Relaxed point defects in CuInZn3S5 (P1)

Each is one defect in a periodic cell, named by the atoms that it adds and removes. Nearby atoms may have rearranged, and its site needn't be the most stable one. Unless it was free, the lattice is the bulk crystal's, which may come from another functional.

S in place of one In atom (Cu5In4S26Zn15, charge +1), loosely relaxed in r2SCAN:
50
Lattice="8.1651 -0.0092 6.0949 5.4492 -6.0843 -6.0922 5.4431 6.0908 -6.1033" pbc="T T T"
S 9.502 0.579 -10.347
Zn 10.858 1.179 -8.563
S 12.333 -0.511 -7.922
In 10.948 -2.442 -7.261
In 8.179 3.665 -7.291
S 9.56 1.708 -6.683
S 6.86 -4.352 -6.633
Cu 13.621 0.032 -6.085
Cu 5.459 -5.998 -6.049
Cu 8.147 0.013 -6.019
S 9.433 -1.789 -5.434
S 14.874 -1.798 -5.418
S 6.701 4.339 -5.426
Zn 8.233 -3.707 -4.856
Zn 5.473 2.423 -4.87
Zn 10.932 2.367 -4.881
S 6.808 0.637 -4.278
S 12.27 0.574 -4.309
Zn 10.912 -1.206 -3.703
Zn 16.335 -1.239 -3.725
Zn 8.15 4.941 -3.684
Zn 5.483 -1.122 -3.621
S 12.133 -3.116 -3.301
S 14.953 2.988 -3.174
S 6.734 -3.062 -3.122
S 4.01 3.016 -3.099
S 9.462 3.033 -3.146
Zn 10.882 -4.885 -2.545
Zn 2.632 1.188 -2.477
Zn 8.16 1.183 -2.481
Zn 13.476 1.255 -2.503
S 9.634 -0.525 -1.854
S 4.129 -0.501 -1.832
S 14.946 -0.627 -1.638
In 8.208 -2.432 -1.194
In 10.897 3.699 -1.218
S 13.753 -2.245 -1.106
S 9.615 -4.378 -0.623
S 6.868 1.676 -0.617
S 12.3 1.751 -0.578
Cu 5.426 -0.018 0.015
Cu 10.919 -0.031 0.03
S 12.292 -1.716 0.615
S 6.721 -1.81 0.671
Zn 10.97 -3.718 1.132
Zn 8.204 2.335 1.188
S 9.564 0.537 1.778
S 4.085 0.567 1.777
Zn 8.154 -1.188 2.408
S 6.898 -0.508 4.254

Cu in place of one S atom (Cu6In5S24Zn15, charge +1), relaxed in r2SCAN:
50
Lattice="8.1651 -0.0092 6.0949 5.4492 -6.0843 -6.0922 5.4431 6.0908 -6.1033" pbc="T T T"
S 9.501 0.656 -10.444
Zn 10.837 1.26 -8.608
S 12.288 -0.493 -7.982
In 10.883 -2.442 -7.3
In 8.193 3.698 -7.279
S 6.884 -4.354 -6.681
S 9.577 1.739 -6.7
Cu 15.109 1.195 -6.547
Cu 5.448 -6.037 -6.07
Cu 8.164 0.026 -6.077
Cu 13.252 -0.296 -5.981
S 14.929 -1.691 -5.467
S 9.442 -1.776 -5.425
S 6.701 4.334 -5.424
Zn 8.196 -3.682 -4.868
Zn 5.5 2.396 -4.893
Zn 10.925 2.448 -4.92
S 6.824 0.607 -4.312
S 12.217 0.639 -4.256
Zn 10.825 -1.122 -3.66
Zn 16.335 -1.115 -3.653
Zn 8.162 4.906 -3.7
Zn 5.505 -1.157 -3.644
S 12.204 -3.01 -3.152
S 4.01 3.06 -3.165
S 6.808 -3.06 -3.075
S 9.438 2.998 -3.149
S 14.871 3.073 -3.132
Zn 10.947 -4.897 -2.694
Zn 8.117 1.103 -2.475
Zn 2.688 1.205 -2.495
Zn 13.567 1.194 -2.461
S 9.58 -0.594 -1.794
S 4.167 -0.489 -1.847
S 15.041 -0.49 -1.834
In 10.921 3.646 -1.269
In 13.657 -2.431 -1.185
In 8.436 -2.731 -1.085
S 6.873 1.737 -0.592
S 12.296 1.736 -0.584
Cu 5.467 -0.01 0
Cu 10.861 0.034 0.007
S 6.786 -1.806 0.615
S 12.193 -1.737 0.682
Zn 8.222 2.424 1.178
Zn 10.99 -3.569 1.341
S 4.083 0.571 1.755
S 9.538 0.64 1.79
Zn 8.131 -1.098 2.366
S 6.854 -0.457 4.272

Cu in place of one S atom (Cu6In5S24Zn15, charge +3), relaxed in r2SCAN:
50
Lattice="8.1651 -0.0092 6.0949 5.4492 -6.0843 -6.0922 5.4431 6.0908 -6.1033" pbc="T T T"
S 9.547 0.614 -10.393
Zn 10.867 1.134 -8.612
S 12.387 -0.499 -7.911
In 8.241 3.434 -7.362
In 10.93 -2.424 -7.266
S 6.838 -4.228 -6.678
S 9.68 1.634 -6.653
Cu 5.412 -6.022 -6.05
Cu 8.168 0.017 -6.036
Cu 13.603 -0.036 -6.021
S 14.893 -1.79 -5.375
S 9.531 -1.72 -5.379
S 6.744 4.269 -5.439
Zn 7.881 -3.143 -4.991
Zn 5.406 2.273 -4.859
Zn 10.997 2.349 -4.871
S 6.85 0.609 -4.258
S 12.294 0.568 -4.27
Zn 5.461 -1.132 -3.72
Zn 16.329 -1.125 -3.678
Zn 10.894 -1.101 -3.598
Zn 7.89 4.446 -3.498
S 14.895 3.03 -3.15
S 12.176 -3.06 -3.143
S 6.723 -3.038 -3.057
S 9.536 2.973 -3.111
S 4.056 3.084 -3.128
Zn 2.683 1.317 -2.564
Zn 13.583 1.192 -2.486
Zn 8.159 1.153 -2.439
Zn 11.209 -4.748 -1.978
S 4.103 -0.503 -1.81
S 9.634 -0.504 -1.773
S 15.098 -0.46 -1.812
S 12.364 5.525 -1.819
In 13.541 -2.235 -1.239
In 8.235 -2.401 -1.147
In 10.914 3.639 -1.122
S 6.884 1.741 -0.56
S 12.321 1.698 -0.591
S 9.543 -4.399 -0.529
Cu 5.743 -0.159 -0.376
Cu 2.459 -0.133 -0.299
Cu 10.897 0.031 0.062
S 6.736 -1.797 0.733
S 12.144 -1.777 0.72
Zn 10.925 -3.708 1.248
Zn 8.245 2.375 1.224
S 9.553 0.605 1.812
Zn 8.198 -1.123 2.419

Cu in place of one S atom (Cu6In5S24Zn15, charge -1), loosely relaxed in r2SCAN:
50
Lattice="8.1651 -0.0092 6.0949 5.4492 -6.0843 -6.0922 5.4431 6.0908 -6.1033" pbc="T T T"
Cu 10.866 -0.03 -12.119
S 9.591 0.479 -10.265
Zn 10.966 1.225 -8.544
S 12.512 -0.404 -7.817
In 10.999 -2.316 -7.251
In 8.197 3.642 -7.298
S 6.813 -4.373 -6.671
S 9.602 1.705 -6.679
Cu 16.534 0.397 -6.479
Cu 8.135 0.017 -6.071
Cu 14.128 0.381 -6.071
S 14.922 -1.863 -5.39
S 9.458 -1.755 -5.419
S 6.772 4.278 -5.37
Zn 8.168 -3.684 -4.884
Zn 5.49 2.389 -4.868
Zn 11.031 2.443 -4.947
S 12.406 0.643 -4.403
S 6.748 0.56 -4.316
Zn 5.272 -1.159 -3.748
Zn 10.935 -1.052 -3.702
Zn 8.212 4.989 -3.66
Zn 16.32 -1.248 -3.606
S 6.604 -2.989 -3.266
S 9.483 3.028 -3.206
S 12.045 -3.075 -3.084
S 4.07 3.005 -3.062
S 14.898 2.996 -3.14
Zn 8.076 1.207 -2.539
Zn 13.562 1.161 -2.472
Zn 2.653 1.182 -2.444
Zn 10.067 -4.454 -2.118
S 9.612 -0.36 -1.919
S 14.992 -0.575 -1.8
S 4.133 -0.497 -1.8
S 12.4 5.353 -1.811
In 8.4 -2.589 -1.395
In 13.502 -2.475 -1.171
In 10.897 3.494 -1.212
S 6.865 1.761 -0.596
S 12.328 1.609 -0.539
Cu 10.787 -0.02 0.023
Cu 5.457 0.041 0.062
S 6.816 -1.777 0.52
S 11.959 -1.911 0.668
Zn 10.699 -3.958 1.156
Zn 8.112 2.36 1.298
S 9.516 0.603 1.83
S 4.112 0.667 1.868
Zn 8.144 -1.184 2.312

Cu in place of one S atom (Cu6In5S24Zn15, charge -3), loosely relaxed in r2SCAN:
50
Lattice="8.1651 -0.0092 6.0949 5.4492 -6.0843 -6.0922 5.4431 6.0908 -6.1033" pbc="T T T"
Cu 10.932 -0.013 -12.094
S 9.629 0.568 -10.304
Zn 11.025 1.27 -8.563
S 13.074 0.247 -7.914
In 11.072 -1.991 -7.435
In 8.16 3.6 -7.343
Cu 14.678 1.363 -6.899
S 9.626 1.705 -6.681
S 6.87 -4.367 -6.639
Cu 8.167 0.021 -6.054
Cu 13.275 -0.478 -5.819
S 9.391 -1.784 -5.367
S 14.91 -1.909 -5.334
S 6.824 4.303 -5.34
Zn 10.922 2.442 -4.873
Zn 8.199 -3.64 -4.771
Zn 5.439 2.458 -4.831
S 6.764 0.652 -4.334
S 12.179 0.586 -4.207
Zn 5.353 -1.119 -3.797
Zn 8.329 5.093 -3.673
Zn 10.74 -1.182 -3.628
Zn 16.411 -1.191 -3.637
S 14.996 2.899 -3.252
S 6.664 -2.877 -3.175
S 3.913 2.932 -3.151
S 12.181 -3.088 -3.127
S 9.421 3.06 -3.113
Zn 2.607 1.152 -2.492
Zn 8.032 1.198 -2.468
Zn 13.591 1.196 -2.476
Zn 10.969 -5.018 -2.31
S 4.094 -0.542 -1.897
S 15.053 -0.515 -1.833
S 9.54 -0.409 -1.828
S 12.493 5.427 -1.802
In 13.645 -2.451 -1.217
In 10.893 3.664 -1.194
In 8.255 -2.476 -0.979
S 12.32 1.728 -0.579
S 6.819 1.768 -0.62
Cu 5.379 0.1 -0.122
Cu 10.858 0.017 0.004
Zn 10.948 -4.026 0.619
S 12.091 -1.852 0.583
S 6.556 -1.674 0.781
Zn 8.136 2.242 1.186
S 4.235 0.721 1.729
S 9.493 0.489 1.803
Zn 8.178 -1.332 2.386

Cu in place of one Zn atom (Cu6In5S25Zn14, charge -1), relaxed in r2SCAN:
50
Lattice="8.1651 -0.0092 6.0949 5.4492 -6.0843 -6.0922 5.4431 6.0908 -6.1033" pbc="T T T"
Cu 10.878 0.017 -12.168
S 9.539 0.598 -10.39
Zn 10.848 1.182 -8.576
S 12.323 -0.516 -7.926
In 8.198 3.654 -7.293
In 10.885 -2.415 -7.239
S 6.87 -4.369 -6.665
S 9.59 1.718 -6.674
Cu 8.161 -0.006 -6.066
Cu 13.592 0.03 -6.064
S 9.453 -1.77 -5.384
S 14.886 -1.791 -5.427
S 6.722 4.297 -5.42
Zn 8.239 -3.668 -4.889
Zn 10.975 2.349 -4.872
Zn 5.489 2.374 -4.882
S 6.82 0.594 -4.291
S 12.245 0.556 -4.3
Zn 5.443 -1.157 -3.686
Cu 10.873 -1.162 -3.677
Zn 16.312 -1.155 -3.684
Zn 8.155 4.934 -3.679
S 6.742 -3.066 -3.122
S 12.161 -3.042 -3.15
S 4.02 3.03 -3.136
S 9.457 3.019 -3.145
S 14.909 3.019 -3.134
Zn 10.867 -4.877 -2.493
Zn 8.142 1.145 -2.469
Zn 13.537 1.15 -2.532
Zn 2.676 1.187 -2.474
S 9.631 -0.511 -1.857
S 4.164 -0.51 -1.83
S 15.04 -0.517 -1.833
In 13.612 -2.456 -1.236
In 8.224 -2.383 -1.199
In 10.905 3.637 -1.204
S 9.59 -4.361 -0.588
S 6.865 1.727 -0.585
S 12.316 1.707 -0.591
Cu 5.434 0.023 0.037
Cu 10.855 0.01 0.015
S 6.722 -1.788 0.681
S 12.171 -1.793 0.675
Zn 10.931 -3.708 1.211
Zn 8.185 2.379 1.246
S 4.084 0.592 1.806
S 9.539 0.587 1.811
Zn 8.155 -1.158 2.417
S 6.872 -0.523 4.267

Cu in place of one In atom (Cu6In4S25Zn15, charge -2), relaxed in r2SCAN:
50
Lattice="8.1651 -0.0092 6.0949 5.4492 -6.0843 -6.0922 5.4431 6.0908 -6.1033" pbc="T T T"
S 9.525 0.59 -10.396
Zn 10.839 1.184 -8.602
S 12.325 -0.522 -7.935
In 10.895 -2.44 -7.282
In 8.192 3.669 -7.316
S 6.789 -4.247 -6.713
S 9.584 1.719 -6.683
Cu 5.473 -5.999 -6.072
Cu 8.127 -0.018 -6.12
Cu 13.599 0.013 -6.065
S 9.461 -1.781 -5.399
S 14.901 -1.794 -5.422
S 6.725 4.311 -5.427
Zn 8.158 -3.72 -4.973
Zn 5.489 2.376 -4.887
Zn 10.938 2.373 -4.886
S 6.823 0.589 -4.304
S 12.257 0.588 -4.28
Zn 5.374 -1.17 -3.782
Zn 8.172 4.957 -3.703
Zn 10.955 -1.243 -3.647
Zn 16.262 -1.115 -3.597
S 14.922 3.007 -3.156
S 6.741 -3.059 -3.131
S 4.023 3.031 -3.139
S 9.456 3.019 -3.133
S 12.279 -3.033 -3.017
Zn 10.912 -4.817 -2.503
Zn 13.639 1.078 -2.459
Zn 8.108 1.157 -2.484
Zn 2.609 1.214 -2.405
S 4.159 -0.506 -1.855
S 14.968 -0.64 -1.789
S 9.614 -0.507 -1.835
In 8.213 -2.443 -1.214
Cu 13.641 -2.441 -1.203
In 10.93 3.66 -1.191
S 9.596 -4.377 -0.581
S 6.878 1.727 -0.569
S 12.311 1.707 -0.596
Cu 5.423 0.015 0.019
Cu 10.91 -0.049 0.052
S 12.265 -1.823 0.548
S 6.735 -1.794 0.665
Zn 11.022 -3.626 1.166
Zn 8.174 2.401 1.314
S 4.101 0.618 1.806
S 9.545 0.587 1.801
Zn 8.178 -1.159 2.42
S 6.885 -0.506 4.26

Cu in place of one In atom (Cu6In4S25Zn15, charge -1, atomic moments summing to 0.9 μB), relaxed in r2SCAN:
50
Lattice="8.1651 -0.0092 6.0949 5.4492 -6.0843 -6.0922 5.4431 6.0908 -6.1033" pbc="T T T"
S 9.526 0.6 -10.399
Zn 10.842 1.185 -8.598
S 12.328 -0.509 -7.931
In 10.911 -2.436 -7.282
In 8.194 3.671 -7.321
S 6.79 -4.22 -6.712
S 9.573 1.711 -6.686
Cu 5.478 -5.981 -6.082
Cu 8.133 -0.024 -6.127
Cu 13.608 0.007 -6.063
S 9.464 -1.783 -5.397
S 14.903 -1.8 -5.419
S 6.731 4.347 -5.436
Zn 8.163 -3.711 -4.946
Zn 5.491 2.404 -4.891
Zn 10.937 2.36 -4.884
S 6.821 0.611 -4.311
S 12.264 0.577 -4.284
Zn 5.388 -1.151 -3.76
Zn 8.175 4.965 -3.692
Zn 10.948 -1.234 -3.647
Zn 16.281 -1.131 -3.621
S 6.73 -3.053 -3.131
S 4.026 3.031 -3.139
S 9.457 3.028 -3.143
S 14.911 2.984 -3.144
S 12.283 -3.032 -3.024
Zn 10.902 -4.821 -2.508
Zn 13.628 1.065 -2.462
Zn 8.112 1.169 -2.485
Zn 2.621 1.22 -2.426
S 14.989 -0.67 -1.789
S 4.151 -0.494 -1.848
S 9.607 -0.514 -1.834
In 8.197 -2.441 -1.207
Cu 13.628 -2.424 -1.173
In 10.92 3.653 -1.2
S 9.588 -4.379 -0.593
S 6.88 1.722 -0.568
S 12.323 1.708 -0.596
Cu 5.43 0.012 0.02
Cu 10.926 -0.048 0.041
S 12.25 -1.84 0.578
S 6.721 -1.8 0.674
Zn 10.973 -3.652 1.174
Zn 8.186 2.385 1.3
S 4.099 0.623 1.797
S 9.557 0.562 1.799
Zn 8.172 -1.179 2.42
S 6.882 -0.512 4.255

Zn in place of one S atom (Cu5In5S24Zn16, charge +2), loosely relaxed in r2SCAN:
50
Lattice="8.1651 -0.0092 6.0949 5.4492 -6.0843 -6.0922 5.4431 6.0908 -6.1033" pbc="T T T"
S 9.514 0.629 -10.445
Zn 10.825 1.231 -8.59
S 12.285 -0.502 -7.968
In 10.876 -2.466 -7.301
In 8.198 3.707 -7.241
S 6.885 -4.363 -6.687
S 9.57 1.729 -6.698
Zn 14.984 1.255 -6.583
Cu 5.462 -6.039 -6.07
Cu 8.157 0.023 -6.076
Cu 13.259 -0.345 -5.966
S 14.942 -1.721 -5.457
S 9.441 -1.772 -5.428
S 6.691 4.329 -5.406
Zn 8.201 -3.669 -4.896
Zn 5.501 2.387 -4.885
Zn 10.906 2.422 -4.92
S 6.832 0.605 -4.306
S 12.227 0.635 -4.265
Zn 5.479 -1.127 -3.665
Zn 10.831 -1.135 -3.683
Zn 8.15 4.896 -3.689
Zn 16.334 -1.129 -3.64
S 12.214 -3.011 -3.158
S 9.442 3.004 -3.155
S 4.011 3.054 -3.165
S 6.763 -3.069 -3.123
S 14.877 3.059 -3.104
Zn 11.1 -4.983 -2.876
Zn 8.116 1.143 -2.482
Zn 2.694 1.206 -2.496
Zn 13.564 1.175 -2.456
S 9.608 -0.552 -1.807
S 4.167 -0.491 -1.849
S 15.045 -0.493 -1.832
In 10.924 3.627 -1.272
In 8.237 -2.506 -1.166
In 13.672 -2.44 -1.187
S 6.874 1.72 -0.586
S 12.306 1.731 -0.583
Cu 5.444 -0.005 0.005
Cu 10.866 0.051 0.006
S 6.746 -1.784 0.676
S 12.185 -1.732 0.664
Zn 8.229 2.408 1.174
Zn 11.137 -3.522 1.554
S 4.057 0.57 1.753
S 9.549 0.636 1.788
Zn 8.186 -1.109 2.386
S 6.878 -0.482 4.282

Zn in place of one S atom (Cu5In5S24Zn16, charge +4), loosely relaxed in r2SCAN:
50
Lattice="8.1651 -0.0092 6.0949 5.4492 -6.0843 -6.0922 5.4431 6.0908 -6.1033" pbc="T T T"
S 9.554 0.603 -10.412
Zn 10.856 1.113 -8.62
S 12.391 -0.503 -7.921
In 8.207 3.351 -7.415
In 10.932 -2.419 -7.267
S 6.88 -4.222 -6.674
S 9.687 1.625 -6.659
Cu 5.439 -6.019 -6.067
Cu 8.176 0.018 -6.043
Cu 13.596 -0.04 -6.027
S 6.844 4.325 -5.458
S 14.873 -1.798 -5.388
S 9.541 -1.709 -5.38
Zn 7.894 -3.1 -4.954
Zn 11.002 2.341 -4.871
Zn 5.345 2.179 -4.816
S 6.871 0.61 -4.256
S 12.295 0.561 -4.277
Zn 5.522 -1.154 -3.748
Zn 16.304 -1.113 -3.709
Zn 10.892 -1.097 -3.595
Zn 7.936 4.407 -3.447
S 14.872 3.019 -3.203
S 12.169 -3.065 -3.139
S 9.557 2.927 -3.09
S 4.058 3.107 -3.14
S 6.72 -3.05 -3.039
Zn 2.643 1.368 -2.642
Zn 13.587 1.186 -2.506
Zn 8.149 1.141 -2.403
Zn 11.2 -4.752 -1.977
S 4.016 -0.518 -1.835
S 9.631 -0.512 -1.766
S 15.109 -0.458 -1.81
S 12.375 5.531 -1.818
In 13.493 -2.17 -1.26
In 8.234 -2.406 -1.126
In 10.92 3.653 -1.113
S 6.835 1.717 -0.55
S 12.341 1.709 -0.599
S 9.536 -4.407 -0.531
Cu 5.613 -0.157 -0.356
Zn 2.676 0.015 -0.045
Cu 10.922 0.032 0.05
S 6.698 -1.783 0.726
S 12.154 -1.773 0.737
Zn 10.934 -3.724 1.223
Zn 8.219 2.374 1.211
S 9.533 0.6 1.77
Zn 8.173 -1.118 2.403

Zn in place of one S atom (Cu5In5S24Zn16, charge -2), loosely relaxed in r2SCAN:
50
Lattice="8.1651 -0.0092 6.0949 5.4492 -6.0843 -6.0922 5.4431 6.0908 -6.1033" pbc="T T T"
S 9.648 0.582 -10.284
Zn 10.943 1.316 -8.557
S 12.414 -0.434 -7.869
In 10.941 -2.354 -7.285
In 8.208 3.738 -7.215
S 6.841 -4.327 -6.716
S 9.618 1.768 -6.66
Zn 15.167 1.177 -6.612
Cu 5.425 -6.043 -6.059
Cu 8.156 0.072 -6.092
Cu 13.371 -0.382 -5.83
S 9.443 -1.736 -5.436
S 14.941 -1.893 -5.323
S 6.706 4.347 -5.343
Zn 8.149 -3.649 -4.878
Zn 5.467 2.429 -4.891
Zn 10.977 2.504 -4.896
S 6.798 0.647 -4.329
S 12.24 0.653 -4.227
Zn 5.4 -1.156 -3.803
Zn 8.2 5.024 -3.684
Zn 10.834 -1.116 -3.643
Zn 16.356 -1.094 -3.621
S 12.09 -3.11 -3.172
S 6.713 -2.954 -3.201
S 4.025 3.053 -3.1
S 9.465 3.103 -3.146
S 14.972 3.014 -3.019
Zn 10.673 -5.105 -2.605
Zn 2.66 1.199 -2.498
Zn 8.142 1.209 -2.53
Zn 13.578 1.226 -2.421
S 4.16 -0.486 -1.931
S 9.583 -0.424 -1.862
S 14.995 -0.53 -1.807
In 13.517 -2.465 -1.228
In 10.928 3.817 -1.232
In 8.507 -2.7 -1.127
S 6.883 1.775 -0.63
S 12.269 1.793 -0.575
Cu 5.502 0.014 -0.128
Cu 10.883 0.031 -0.026
S 12.06 -1.843 0.645
S 6.742 -1.728 0.636
Zn 10.788 -3.86 1.273
Zn 8.169 2.306 1.253
S 4.052 0.598 1.527
S 9.561 0.568 1.777
Zn 8.228 -1.254 2.331
S 7.052 -0.533 4.171

Zn in place of one S atom (Cu5In5S24Zn16, charge -4), loosely relaxed in r2SCAN:
50
Lattice="8.1651 -0.0092 6.0949 5.4492 -6.0843 -6.0922 5.4431 6.0908 -6.1033" pbc="T T T"
S 9.671 0.465 -10.206
Zn 11.095 1.16 -8.462
S 13.097 0.149 -7.683
In 11.033 -1.93 -7.529
In 8.197 3.613 -7.172
S 6.818 -4.415 -6.658
S 9.633 1.669 -6.626
Cu 8.158 -0.026 -6.03
Cu 5.426 6.021 -6.008
S 15.005 -1.923 -5.361
S 9.417 -1.817 -5.371
Cu 13.942 0.075 -5.414
S 6.776 4.286 -5.24
Zn 15.934 1.648 -4.863
Zn 10.966 2.441 -4.861
Zn 8.184 -3.673 -4.834
Zn 5.42 2.403 -4.782
S 6.75 0.59 -4.319
S 12.193 0.608 -4.136
Zn 5.308 -1.21 -3.849
Zn 10.776 -1.177 -3.66
Zn 16.432 -1.309 -3.586
Zn 8.28 5.13 -3.537
S 12.31 -3.01 -3.303
S 6.651 -2.969 -3.207
S 3.874 2.791 -3.12
S 9.455 3.09 -3.123
S 14.972 2.918 -3.023
Zn 10.969 -4.864 -2.682
Zn 2.557 1.043 -2.482
Zn 8.045 1.229 -2.5
Zn 13.582 1.138 -2.378
S 4.11 -0.602 -1.911
S 9.573 -0.356 -1.874
S 15.04 -0.601 -1.79
In 13.543 -2.52 -1.204
In 10.967 3.7 -1.226
In 8.35 -2.487 -1.145
Zn 9.581 -4.645 -0.916
S 6.835 1.821 -0.662
S 12.302 1.717 -0.53
Cu 5.486 0.073 -0.194
Cu 10.882 -0.054 0
S 12.018 -1.95 0.599
S 6.642 -1.728 0.684
Zn 8.25 2.255 1.069
S 4.146 0.617 1.543
S 9.491 0.444 1.766
Zn 8.18 -1.357 2.358
S 7.052 -0.613 4.22

Zn in place of one S atom (Cu5In5S24Zn16, charge +1, atomic moments summing to 0.6 μB), loosely relaxed in r2SCAN:
50
Lattice="8.1651 -0.0092 6.0949 5.4492 -6.0843 -6.0922 5.4431 6.0908 -6.1033" pbc="T T T"
S 9.603 0.561 -10.362
Zn 10.885 1.253 -8.556
S 12.343 -0.484 -7.937
In 10.898 -2.423 -7.29
In 8.198 3.687 -7.278
S 6.88 -4.355 -6.683
S 9.585 1.734 -6.682
Zn 15.059 1.349 -6.587
Cu 5.461 -6.042 -6.067
Cu 8.15 0.035 -6.077
Cu 13.344 -0.332 -5.943
S 9.437 -1.759 -5.427
S 14.945 -1.797 -5.42
S 6.718 4.326 -5.419
Zn 8.178 -3.647 -4.872
Zn 5.487 2.41 -4.898
Zn 10.93 2.448 -4.909
S 6.802 0.621 -4.32
S 12.241 0.635 -4.272
Zn 5.421 -1.112 -3.702
Zn 10.816 -1.112 -3.665
Zn 8.164 4.917 -3.693
Zn 16.338 -1.146 -3.641
S 6.697 -3.008 -3.174
S 12.186 -3.026 -3.151
S 14.919 3.023 -3.159
S 4.024 3.046 -3.143
S 9.441 3.019 -3.15
Zn 11.088 -5.012 -2.75
Zn 2.679 1.204 -2.494
Zn 8.097 1.158 -2.494
Zn 13.574 1.184 -2.465
S 4.149 -0.485 -1.846
S 9.567 -0.507 -1.831
S 15.038 -0.504 -1.832
In 10.918 3.634 -1.256
In 8.227 -2.537 -1.182
In 13.644 -2.442 -1.19
S 6.858 1.739 -0.59
S 12.305 1.724 -0.59
Cu 5.403 0.049 0.018
Cu 10.844 0.047 -0.013
S 12.129 -1.768 0.642
S 6.695 -1.737 0.659
Zn 8.212 2.372 1.192
Zn 11.133 -3.673 1.429
S 4.059 0.617 1.806
S 9.545 0.609 1.792
Zn 8.18 -1.16 2.337
S 6.947 -0.549 4.26

Zn in place of one S atom (Cu5In5S24Zn16, charge -1, atomic moments summing to 0.6 μB), loosely relaxed in r2SCAN:
50
Lattice="8.1651 -0.0092 6.0949 5.4492 -6.0843 -6.0922 5.4431 6.0908 -6.1033" pbc="T T T"
S 9.689 0.524 -10.277
Zn 10.939 1.281 -8.525
S 12.421 -0.448 -7.877
In 10.938 -2.369 -7.284
In 8.205 3.703 -7.262
S 6.852 -4.343 -6.703
S 9.605 1.752 -6.658
Zn 15.105 1.378 -6.59
Cu 5.441 -6.059 -6.072
Cu 8.154 0.051 -6.081
Cu 13.403 -0.344 -5.859
S 14.969 -1.857 -5.374
S 9.446 -1.748 -5.427
S 6.738 4.332 -5.382
Zn 8.154 -3.65 -4.872
Zn 5.484 2.426 -4.894
Zn 10.967 2.495 -4.903
S 6.79 0.632 -4.327
S 12.245 0.651 -4.242
Zn 5.35 -1.109 -3.785
Zn 8.204 4.986 -3.685
Zn 10.828 -1.101 -3.64
Zn 16.369 -1.132 -3.633
S 6.627 -2.963 -3.256
S 12.149 -3.063 -3.167
S 4.038 3.037 -3.11
S 14.966 3.018 -3.093
S 9.458 3.062 -3.141
Zn 10.865 -4.999 -2.57
Zn 2.655 1.2 -2.496
Zn 8.114 1.186 -2.513
Zn 13.6 1.214 -2.45
S 4.143 -0.48 -1.882
S 9.546 -0.468 -1.857
S 15.025 -0.526 -1.824
In 8.287 -2.66 -1.241
In 13.566 -2.448 -1.198
In 10.948 3.701 -1.245
S 12.298 1.733 -0.578
S 6.869 1.767 -0.609
Cu 10.842 0.027 -0.031
Cu 5.433 0.053 -0.043
S 12.046 -1.835 0.633
S 6.703 -1.713 0.63
Zn 8.198 2.34 1.221
Zn 10.967 -3.881 1.303
S 4.069 0.633 1.695
S 9.548 0.579 1.784
Zn 8.189 -1.224 2.314
S 6.999 -0.559 4.204

Zn in place of one S atom (Cu5In5S24Zn16, charge -3, atomic moments summing to 0.6 μB), loosely relaxed in r2SCAN:
50
Lattice="8.1651 -0.0092 6.0949 5.4492 -6.0843 -6.0922 5.4431 6.0908 -6.1033" pbc="T T T"
Cu 10.854 -0.05 -12.105
S 9.661 0.463 -10.206
Zn 11.111 1.13 -8.473
S 13.141 0.106 -7.724
In 11.036 -1.925 -7.482
In 8.214 3.596 -7.202
S 6.817 -4.419 -6.657
S 9.65 1.656 -6.646
Cu 8.165 -0.02 -6.031
S 9.411 -1.816 -5.357
Cu 13.951 -0.001 -5.434
S 15.009 -1.965 -5.319
S 6.775 4.297 -5.283
Zn 15.956 1.675 -4.852
Zn 10.986 2.425 -4.886
Zn 8.177 -3.679 -4.848
Zn 5.439 2.41 -4.787
S 6.759 0.593 -4.317
S 12.231 0.604 -4.16
Zn 5.307 -1.192 -3.839
Zn 10.784 -1.154 -3.664
Zn 16.442 -1.317 -3.563
Zn 8.279 5.091 -3.592
S 6.643 -2.976 -3.216
S 12.25 -3.033 -3.227
S 9.47 3.081 -3.155
S 3.928 2.814 -3.091
S 14.926 2.945 -3.034
Zn 10.95 -4.926 -2.736
Zn 2.585 1.071 -2.473
Zn 8.037 1.25 -2.499
Zn 13.58 1.14 -2.37
S 4.118 -0.594 -1.897
S 9.594 -0.315 -1.871
S 15.043 -0.592 -1.786
In 8.357 -2.417 -1.271
In 13.559 -2.498 -1.166
In 10.927 3.654 -1.211
Zn 9.499 -4.602 -0.88
S 6.831 1.832 -0.65
S 12.305 1.714 -0.522
Cu 5.514 0.041 -0.186
Cu 10.884 -0.051 0.026
S 12.011 -1.951 0.624
S 6.704 -1.763 0.634
Zn 8.207 2.247 1.119
S 4.164 0.611 1.548
S 9.493 0.462 1.793
Zn 8.145 -1.305 2.373
S 6.946 -0.572 4.242

Zn in place of one In atom (Cu5In4S25Zn16, charge -1), relaxed in r2SCAN:
50
Lattice="8.1651 -0.0092 6.0949 5.4492 -6.0843 -6.0922 5.4431 6.0908 -6.1033" pbc="T T T"
S 9.524 0.581 -10.386
Zn 10.837 1.18 -8.591
S 12.329 -0.514 -7.936
In 10.913 -2.431 -7.282
In 8.193 3.665 -7.307
S 6.811 -4.275 -6.701
S 9.579 1.713 -6.681
Cu 5.454 -6.016 -6.065
Cu 8.137 -0.015 -6.089
Cu 13.601 0.012 -6.072
S 9.468 -1.784 -5.396
S 14.901 -1.793 -5.426
S 6.729 4.324 -5.428
Zn 8.174 -3.701 -4.929
Zn 5.499 2.391 -4.889
Zn 10.933 2.375 -4.887
S 6.818 0.596 -4.296
S 12.26 0.59 -4.292
Zn 5.397 -1.161 -3.752
Zn 8.172 4.959 -3.699
Zn 10.936 -1.202 -3.648
Zn 16.282 -1.146 -3.627
S 14.927 3 -3.157
S 6.731 -3.058 -3.127
S 4.028 3.027 -3.135
S 9.456 3.025 -3.137
S 12.264 -3.042 -3.045
Zn 10.89 -4.854 -2.499
Zn 13.601 1.116 -2.471
Zn 8.111 1.172 -2.48
Zn 2.631 1.207 -2.442
S 4.152 -0.503 -1.856
S 14.984 -0.604 -1.799
S 9.609 -0.506 -1.834
In 8.204 -2.437 -1.206
Zn 13.656 -2.438 -1.196
In 10.926 3.658 -1.202
S 9.592 -4.377 -0.589
S 6.877 1.725 -0.563
S 12.313 1.715 -0.59
Cu 5.424 0.013 0.016
Cu 10.906 -0.029 0.033
S 12.244 -1.828 0.573
S 6.729 -1.794 0.669
Zn 10.99 -3.676 1.174
Zn 8.204 2.387 1.277
S 4.098 0.621 1.795
S 9.55 0.572 1.794
Zn 8.17 -1.169 2.419
S 6.884 -0.508 4.259
